Relaxed crystal structures

CeHf3O8 (P-1), relaxed in HSE06:
{"group": "P-1", "cell": {"a": 5.241, "b": 5.424, "c": 10.434, "alpha": 89.72, "beta": 89.26, "gamma": 81.5}, "sites": [["Ce", "2i", 0.233, 0.2078, 0.2663], ["Hf", "2i", 0.2236, 0.7071, 0.4812], ["Hf", "2i", 0.2259, 0.2185, 0.7703], ["Hf", "2i", 0.2294, 0.7071, 0.984], ["O", "2i", 0.0232, 0.4837, 0.1228], ["O", "2i", 0.0461, 0.9626, 0.12], ["O", "2i", 0.0515, 0.4681, 0.6242], ["O", "2i", 0.0617, 0.9832, 0.6195], ["O", "2i", 0.4223, 0.8865, 0.852], ["O", "2i", 0.4411, 0.8465, 0.343], ["O", "2i", 0.4439, 0.3627, 0.4119], ["O", "2i", 0.4538, 0.3782, 0.9003]]}

Hf3SnO8 (P-1), relaxed in HSE06:
{"group": "P-1", "cell": {"a": 5.131, "b": 5.382, "c": 10.198, "alpha": 89.51, "beta": 91.3, "gamma": 82.53}, "sites": [["Sn", "2i", 0.2434, 0.1936, 0.2633], ["Hf", "2i", 0.2269, 0.7078, 0.4842], ["Hf", "2i", 0.223, 0.2106, 0.7661], ["Hf", "2i", 0.2282, 0.7083, 0.9816], ["O", "2i", 0.0541, 0.464, 0.1334], ["O", "2i", 0.0538, 0.9671, 0.122], ["O", "2i", 0.0694, 0.4435, 0.6185], ["O", "2i", 0.0372, 0.953, 0.6257], ["O", "2i", 0.4295, 0.8665, 0.8456], ["O", "2i", 0.4438, 0.8652, 0.3449], ["O", "2i", 0.4298, 0.3733, 0.4018], ["O", "2i", 0.4291, 0.3652, 0.9085]]}

Hf3SnO8 (P2), relaxed in HSEsol:
{"group": "P2", "cell": {"a": 4.863, "b": 5.668, "c": 5.177, "beta": 90.6}, "sites": [["Hf", "1a", 0, 0, 0], ["Hf", "1b", 0, 0.6392, 0.5], ["Hf", "1c", 0.5, 0.4992, 0], ["Sn", "1d", 0.5, 0.1443, 0.5], ["O", "2e", 0.22, 0.7115, 0.8298], ["O", "2e", 0.2315, 0.9211, 0.329], ["O", "2e", 0.273, 0.419, 0.3241], ["O", "2e", 0.2759, 0.21, 0.8233]]}

Hf3SnO8 (P-1), relaxed in HSEsol:
{"group": "P-1", "cell": {"a": 5.09, "b": 5.316, "c": 10.172, "alpha": 89.57, "beta": 91.2, "gamma": 82.1}, "sites": [["Sn", "2i", 0.2409, 0.1964, 0.2646], ["Hf", "2i", 0.2251, 0.7088, 0.4831], ["Hf", "2i", 0.2208, 0.2109, 0.7669], ["Hf", "2i", 0.2264, 0.7086, 0.9809], ["O", "2i", 0.0549, 0.469, 0.1334], ["O", "2i", 0.0544, 0.9727, 0.1215], ["O", "2i", 0.066, 0.4523, 0.6206], ["O", "2i", 0.0369, 0.9597, 0.6249], ["O", "2i", 0.4272, 0.8601, 0.842], ["O", "2i", 0.4428, 0.86, 0.3421], ["O", "2i", 0.4292, 0.3678, 0.4052], ["O", "2i", 0.4271, 0.359, 0.9115]]}

Zr3SiO8 (I-42m), relaxed in HSE06:
{"group": "I-42m", "cell": {"a": 4.952, "c": 10.416}, "sites": [["Zr", "2a", 0, 0, 0], ["Zr", "4d", 0, 0.5, 0.25], ["Si", "2b", 0, 0, 0.5], ["O", "8i", 0.1896, 0.1896, 0.1612], ["O", "8i", 0.2014, 0.2014, 0.4159]]}

LiTa3O8 (Cmmm), relaxed in HSE06:
{"group": "Cmmm", "cell": {"a": 6.723, "b": 6.59, "c": 6.185}, "sites": [["Li", "2a", 0, 0, 0], ["Ta", "2d", 0, 0, 0.5], ["Ta", "4l", 0, 0.5, 0.2396], ["O", "4g", 0.3139, 0, 0], ["O", "4h", 0.302, 0, 0.5], ["O", "8n", 0, 0.2062, 0.2724]]}
